Relaxed structures from a DFT study of B at the coincidence interface of Cu(111) with β-Si3N4(0001)

They can include metastable forms and reference structures, such as a clean host or a free molecule. Learned potentials proposed many of the starting structures, and made any amorphous part.

A slab (BCu60N32Si24), relaxed in r2SCAN with the first 23 atoms held:
117
Lattice="7.5849 0 0 -3.7924 6.5687 0 0 0 37.65" pbc="T T F"
N 2.398 0.211 15.464
N 6.218 1.977 15.464
Si 0.215 2.674 15.516
N 0.006 4.386 15.549
N 2.779 4.402 15.464
Si -1.581 5.061 15.516
Si 1.384 5.423 15.516
Si 2.376 1.151 16.909
Si 5.415 1.488 16.909
N 1.024 2.183 16.947
N 3.798 2.197 16.91
Si 3.604 3.951 16.909
N -2.411 4.607 16.947
N 1.406 6.37 16.947
Cu 0.073 2.856 18.585
Cu -1.353 5.094 18.585
Cu 1.298 5.21 18.585
Cu 3.698 0.677 18.944
Cu 5.165 2.87 18.944
Cu 2.532 3.043 18.944
Cu 1.276 0.68 18.962
Cu 6.373 0.77 18.962
Cu 3.747 5.14 18.962
N 0.006 4.386 6.496
N 2.367 0.26 6.712
N 6.191 1.925 6.712
N 2.837 4.405 6.712
Si -0.025 2.71 6.966
Si 1.473 5.197 6.966
Si -1.43 5.251 6.966
Si 2.404 1.184 8.115
Si 5.373 1.495 8.115
Si 3.619 3.911 8.115
N 3.798 2.197 8.156
N 1.031 2.269 8.218
N -2.34 4.557 8.218
N 1.327 6.332 8.218
N 2.35 0.248 9.64
N 6.21 1.916 9.64
N 0.006 4.386 9.644
N 2.835 4.425 9.64
Si 0.184 2.659 9.695
Si -1.579 5.095 9.695
Si 1.413 5.404 9.695
Si 2.412 1.17 11.1
Si 5.38 1.509 11.1
N 1.013 2.193 11.131
N 3.798 2.197 11.111
Si 3.603 3.911 11.1
N -2.397 4.611 11.131
N 1.402 6.355 11.131
N 2.387 0.226 12.563
N 6.211 1.96 12.563
Si 0.203 2.672 12.588
N 0.006 4.386 12.589
N 2.797 4.404 12.563
Si -1.577 5.072 12.588
Si 1.392 5.414 12.588
Si 2.409 1.169 14.017
Si 5.383 1.508 14.017
N 1.01 2.185 14.037
N 3.798 2.197 14.043
Si 3.603 3.913 14.017
N -2.403 4.617 14.037
N 1.41 6.357 14.037
Cu 0.002 4.39 20.65
Cu 5.05 0.002 20.932
Cu -1.217 2.219 20.939
Cu 1.263 2.212 20.925
Cu -2.512 4.386 20.925
Cu 2.49 4.421 20.937
Cu -1.268 6.532 20.943
Cu 0.003 0.01 20.983
Cu 3.795 2.199 20.954
Cu -0.003 1.485 23.006
Cu 2.52 1.467 22.986
Cu 5.061 1.478 22.991
Cu -1.252 3.678 22.957
Cu 1.241 3.678 22.953
Cu 3.782 3.676 22.977
Cu -2.528 5.848 23.01
Cu -0.005 5.838 22.968
Cu 2.519 5.855 23.011
Cu 3.781 0.75 25.047
Cu -0.012 2.956 25.043
Cu 2.514 2.952 25.023
Cu 5.046 2.954 25.032
Cu 6.307 0.745 25.058
Cu 1.249 0.752 25.054
Cu -1.276 5.124 25.067
Cu 1.245 5.134 25.063
Cu 3.789 5.118 25.062
Cu 2.506 0.02 27.114
Cu 5.03 0.037 27.129
Cu 1.261 2.238 27.067
Cu 3.772 2.24 27.092
Cu 6.299 2.224 27.076
Cu 2.508 4.419 27.126
Cu 3.782 6.557 27.094
Cu -2.52 4.388 27.178
Cu -0.027 4.411 27.157
Cu 0.004 1.457 29.009
Cu 2.507 1.5 29.118
Cu 5.013 1.552 29.133
Cu 1.23 3.742 29.199
Cu 3.747 3.746 29.19
Cu -2.503 5.827 29.234
Cu -0.036 5.9 29.229
Cu 2.449 5.931 29.207
Cu -1.183 3.638 29.4
B 0.356 2.599 30.697
Cu 3.801 0.929 31.138
Cu 6.414 1.205 31.112
Cu 1.254 0.812 31.155
Cu 2.368 3.016 31.203
Cu 4.859 3.117 31.236
Cu 3.647 5.28 31.168

A slab (BCu60N32Si24), relaxed in r2SCAN with the first 23 atoms held:
117
Lattice="7.5849 0 0 -3.7924 6.5687 0 0 0 37.65" pbc="T T F"
N 2.398 0.211 15.464
N 6.218 1.977 15.464
Si 0.215 2.674 15.516
N 0.006 4.386 15.549
N 2.779 4.402 15.464
Si -1.581 5.061 15.516
Si 1.384 5.423 15.516
Si 2.376 1.151 16.909
Si 5.415 1.488 16.909
N 1.024 2.183 16.947
N 3.798 2.197 16.91
Si 3.604 3.951 16.909
N -2.411 4.607 16.947
N 1.406 6.37 16.947
Cu 0.073 2.856 18.585
Cu -1.353 5.094 18.585
Cu 1.298 5.21 18.585
Cu 3.698 0.677 18.944
Cu 5.165 2.87 18.944
Cu 2.532 3.043 18.944
Cu 1.276 0.68 18.962
Cu 6.373 0.77 18.962
Cu 3.747 5.14 18.962
B 1.474 1.144 6.091
N 0.067 4.355 6.494
N 2.189 0.192 6.668
N 6.205 2.048 6.743
N 2.86 4.445 6.72
Si -1.621 4.873 6.671
Si 0.174 2.574 6.756
Si 1.462 5.191 6.985
Si 5.403 1.54 8.108
N 3.799 2.201 8.127
Si 3.622 3.938 8.127
Si 2.43 1.213 8.249
N -2.353 4.594 8.218
N 1.307 6.368 8.204
N 1.043 2.234 8.256
N 6.201 1.938 9.646
N 0.022 4.387 9.642
N 2.83 4.439 9.64
N 2.39 0.227 9.657
Si 0.18 2.666 9.686
Si -1.562 5.07 9.667
Si 1.406 5.422 9.688
Si 2.412 1.175 11.123
Si 5.378 1.517 11.103
N 1.005 2.179 11.13
N 3.793 2.205 11.1
Si 3.607 3.925 11.099
N -2.39 4.617 11.119
N 1.402 6.364 11.13
N 2.392 0.224 12.568
N 6.206 1.966 12.565
Si 0.202 2.67 12.588
N 0.01 4.386 12.584
N 2.801 4.411 12.561
Si -1.574 5.069 12.583
Si 1.393 5.418 12.586
Si 2.409 1.17 14.023
Si 5.381 1.509 14.02
N 1.009 2.183 14.036
N 3.797 2.199 14.039
Si 3.604 3.916 14.018
N -2.401 4.617 14.034
N 1.409 6.358 14.036
Cu 0.005 4.387 20.653
Cu -1.215 2.215 20.94
Cu 1.266 2.21 20.926
Cu -2.511 4.383 20.926
Cu 2.494 4.416 20.94
Cu -1.266 6.528 20.94
Cu 1.258 6.567 20.927
Cu 0.004 0.008 20.981
Cu 3.797 2.197 20.958
Cu 0.002 1.477 23.006
Cu 2.522 1.46 22.987
Cu 5.067 1.471 22.989
Cu -1.251 3.67 22.96
Cu 1.245 3.669 22.956
Cu 3.783 3.669 22.988
Cu -2.527 5.843 23.007
Cu -0.002 5.831 22.959
Cu 2.52 5.85 23.005
Cu 3.792 0.737 25.037
Cu -0.002 2.937 25.05
Cu 2.516 2.93 25.035
Cu 5.053 2.938 25.037
Cu 1.253 5.12 25.049
Cu 1.254 0.742 25.062
Cu 6.319 0.737 25.062
Cu -1.266 5.116 25.051
Cu 3.79 5.125 25.061
Cu 2.52 0.012 27.103
Cu 5.047 0.011 27.11
Cu 7.575 0.013 27.141
Cu -1.272 2.205 27.1
Cu 1.253 2.206 27.111
Cu 3.782 2.202 27.096
Cu -2.535 4.394 27.112
Cu -0.01 4.392 27.124
Cu 2.517 4.394 27.1
Cu 2.498 1.465 29.137
Cu 5.06 1.466 29.137
Cu 3.777 3.684 29.137
Cu -0.015 1.512 29.185
Cu -1.263 3.674 29.186
Cu 1.235 3.676 29.188
Cu -2.511 5.839 29.184
Cu -0.015 5.836 29.186
Cu 2.483 5.834 29.187
Cu 1.248 0.745 31.134
Cu 6.308 0.742 31.136
Cu 3.78 0.787 31.123
Cu 2.554 2.912 31.124
Cu 5.005 2.912 31.123
Cu 3.782 5.126 31.135

A slab (BCu59N32Si24), relaxed in r2SCAN with the first 23 atoms held:
116
Lattice="7.5849 0 0 -3.7924 6.5687 0 0 0 37.65" pbc="T T F"
N 2.398 0.211 15.464
N 6.218 1.977 15.464
Si 0.215 2.674 15.516
N 0.006 4.386 15.549
N 2.779 4.402 15.464
Si -1.581 5.061 15.516
Si 1.384 5.423 15.516
Si 2.376 1.151 16.909
Si 5.415 1.488 16.909
N 1.024 2.183 16.947
N 3.798 2.197 16.91
Si 3.604 3.951 16.909
N -2.411 4.607 16.947
N 1.406 6.37 16.947
Cu 0.073 2.856 18.585
Cu -1.353 5.094 18.585
Cu 1.298 5.21 18.585
Cu 3.698 0.677 18.944
Cu 5.165 2.87 18.944
Cu 2.532 3.043 18.944
Cu 1.276 0.68 18.962
Cu 6.373 0.77 18.962
Cu 3.747 5.14 18.962
N 0.006 4.386 6.495
N 2.368 0.26 6.711
N 6.19 1.927 6.711
N 2.837 4.403 6.711
Si -0.026 2.709 6.965
Si 1.474 5.197 6.965
Si -1.43 5.252 6.965
Si 2.404 1.184 8.115
Si 5.373 1.495 8.115
Si 3.619 3.911 8.115
N 3.798 2.196 8.156
N 1.03 2.268 8.217
N -2.34 4.557 8.217
N 1.328 6.332 8.217
N 2.351 0.248 9.639
N 6.21 1.917 9.639
N 0.006 4.386 9.643
N 2.835 4.425 9.64
Si 0.184 2.659 9.694
Si -1.579 5.095 9.694
Si 1.413 5.404 9.694
Si 2.412 1.17 11.1
Si 5.38 1.509 11.1
N 1.013 2.192 11.13
N 3.798 2.197 11.111
Si 3.603 3.911 11.1
N -2.397 4.61 11.13
N 1.402 6.355 11.13
N 2.387 0.225 12.563
N 6.211 1.96 12.563
Si 0.203 2.672 12.587
N 0.006 4.386 12.588
N 2.798 4.405 12.562
Si -1.577 5.072 12.587
Si 1.392 5.414 12.587
Si 2.41 1.169 14.016
Si 5.383 1.508 14.017
N 1.01 2.185 14.037
N 3.798 2.197 14.043
Si 3.603 3.913 14.016
N -2.402 4.616 14.037
N 1.409 6.357 14.037
Cu 0.003 4.389 20.652
Cu 5.05 0.002 20.927
Cu -1.217 2.217 20.938
Cu 1.264 2.211 20.923
Cu -2.513 4.386 20.926
Cu 2.492 4.418 20.936
Cu -1.269 6.529 20.939
Cu 0.005 0.009 20.985
Cu 3.794 2.2 20.958
Cu -0.001 1.481 23.007
Cu 2.516 1.461 22.985
Cu 5.061 1.476 22.986
Cu -1.254 3.673 22.957
Cu 1.24 3.673 22.951
Cu 3.779 3.675 22.985
Cu -2.528 5.846 23.016
Cu -0.006 5.834 22.957
Cu 2.517 5.852 23.005
Cu 3.779 0.739 25.028
Cu -0.01 2.949 25.049
Cu 2.504 2.939 25.018
Cu 5.047 2.951 25.029
Cu 1.242 5.123 25.048
Cu 1.248 0.746 25.069
Cu 6.311 0.743 25.055
Cu -1.265 5.118 25.065
Cu 3.785 5.132 25.067
Cu -0.009 0.015 27.148
Cu 5.024 0.018 27.089
Cu 1.241 2.226 27.101
Cu 3.77 2.211 27.051
Cu 6.298 2.225 27.079
Cu -2.528 4.422 27.134
Cu 2.496 4.4 27.088
Cu -1.291 6.566 27.123
Cu 0.006 4.385 27.189
Cu -0.068 1.532 29.114
Cu 2.495 1.464 29.068
Cu 5.025 1.49 29.102
Cu 3.772 3.689 29.066
Cu 2.443 5.874 29.116
Cu -1.27 3.701 29.221
Cu -0.04 5.83 29.22
Cu -2.601 5.89 29.417
Cu 1.281 3.645 29.474
B 2.83 2.742 30.768
Cu 6.3 0.749 31.072
Cu 3.697 0.871 31.113
Cu 1.231 1.431 31.108
Cu 4.884 2.954 31.113
Cu 3.153 4.786 31.111

A slab (Cu59N32Si24), relaxed in r2SCAN with the first 23 atoms held:
115
Lattice="7.5849 0 0 -3.7924 6.5687 0 0 0 37.65" pbc="T T F"
N 2.398 0.211 15.464
N 6.218 1.977 15.464
Si 0.215 2.674 15.516
N 0.006 4.386 15.549
N 2.779 4.402 15.464
Si -1.581 5.061 15.516
Si 1.384 5.423 15.516
Si 2.376 1.151 16.909
Si 5.415 1.488 16.909
N 1.024 2.183 16.947
N 3.798 2.197 16.91
Si 3.604 3.951 16.909
N -2.411 4.607 16.947
N 1.406 6.37 16.947
Cu 0.073 2.856 18.585
Cu -1.353 5.094 18.585
Cu 1.298 5.21 18.585
Cu 3.698 0.677 18.944
Cu 5.165 2.87 18.944
Cu 2.532 3.043 18.944
Cu 1.276 0.68 18.962
Cu 6.373 0.77 18.962
Cu 3.747 5.14 18.962
N 0.006 4.386 6.496
N 2.367 0.26 6.712
N 6.192 1.925 6.712
N 2.837 4.405 6.712
Si -0.025 2.71 6.967
Si 1.473 5.197 6.967
Si -1.43 5.251 6.967
Si 2.404 1.184 8.116
Si 5.373 1.495 8.116
Si 3.619 3.911 8.116
N 3.798 2.196 8.156
N 1.031 2.269 8.218
N -2.34 4.557 8.218
N 1.327 6.332 8.218
N 2.35 0.248 9.64
N 6.21 1.916 9.64
N 0.006 4.386 9.644
N 2.835 4.425 9.64
Si 0.184 2.659 9.695
Si -1.579 5.095 9.695
Si 1.413 5.404 9.695
Si 2.412 1.17 11.101
Si 5.38 1.509 11.101
N 1.013 2.193 11.132
N 3.798 2.196 11.111
Si 3.603 3.91 11.101
N -2.397 4.61 11.132
N 1.402 6.355 11.132
N 2.387 0.226 12.563
N 6.211 1.96 12.563
Si 0.203 2.672 12.588
N 0.006 4.386 12.589
N 2.797 4.404 12.563
Si -1.577 5.072 12.588
Si 1.392 5.414 12.588
Si 2.41 1.169 14.017
Si 5.383 1.508 14.017
N 1.011 2.185 14.038
N 3.798 2.197 14.043
Si 3.603 3.913 14.017
N -2.403 4.617 14.038
N 1.41 6.357 14.038
Cu 0.003 4.389 20.653
Cu 5.05 0.001 20.928
Cu -1.217 2.216 20.941
Cu 1.264 2.213 20.926
Cu -2.512 4.384 20.927
Cu 2.492 4.417 20.94
Cu -1.268 6.529 20.941
Cu 0.004 0.01 20.982
Cu 3.797 2.199 20.956
Cu 0.001 1.481 23.007
Cu 2.521 1.464 22.984
Cu 5.065 1.475 22.99
Cu -1.25 3.672 22.96
Cu 1.243 3.673 22.96
Cu 3.782 3.672 22.984
Cu -2.528 5.846 23.01
Cu -0.001 5.835 22.96
Cu 2.519 5.853 23.006
Cu 3.789 0.741 25.035
Cu 2.515 2.935 25.034
Cu 5.052 2.944 25.034
Cu 1.255 0.749 25.06
Cu 6.316 0.743 25.059
Cu -0.004 2.942 25.058
Cu -1.264 5.12 25.052
Cu 1.251 5.125 25.058
Cu 3.788 5.127 25.061
Cu -0.011 0.019 27.124
Cu 2.52 0.02 27.102
Cu 5.044 0.022 27.111
Cu 1.255 2.213 27.115
Cu 3.779 2.21 27.091
Cu 6.306 2.211 27.102
Cu -2.537 4.398 27.111
Cu -0.014 4.399 27.14
Cu 2.516 4.397 27.106
Cu 5.043 1.482 29.137
Cu -0.014 1.519 29.167
Cu 2.5 1.503 29.155
Cu -1.267 3.68 29.196
Cu 1.247 3.674 29.191
Cu 3.752 3.676 29.157
Cu -2.505 5.845 29.156
Cu -0.014 5.846 29.192
Cu 2.486 5.84 29.17
Cu 1.252 0.711 31.091
Cu 3.761 0.813 31.095
Cu 6.298 0.757 31.117
Cu 4.974 2.922 31.096
Cu 3.835 5.16 31.092
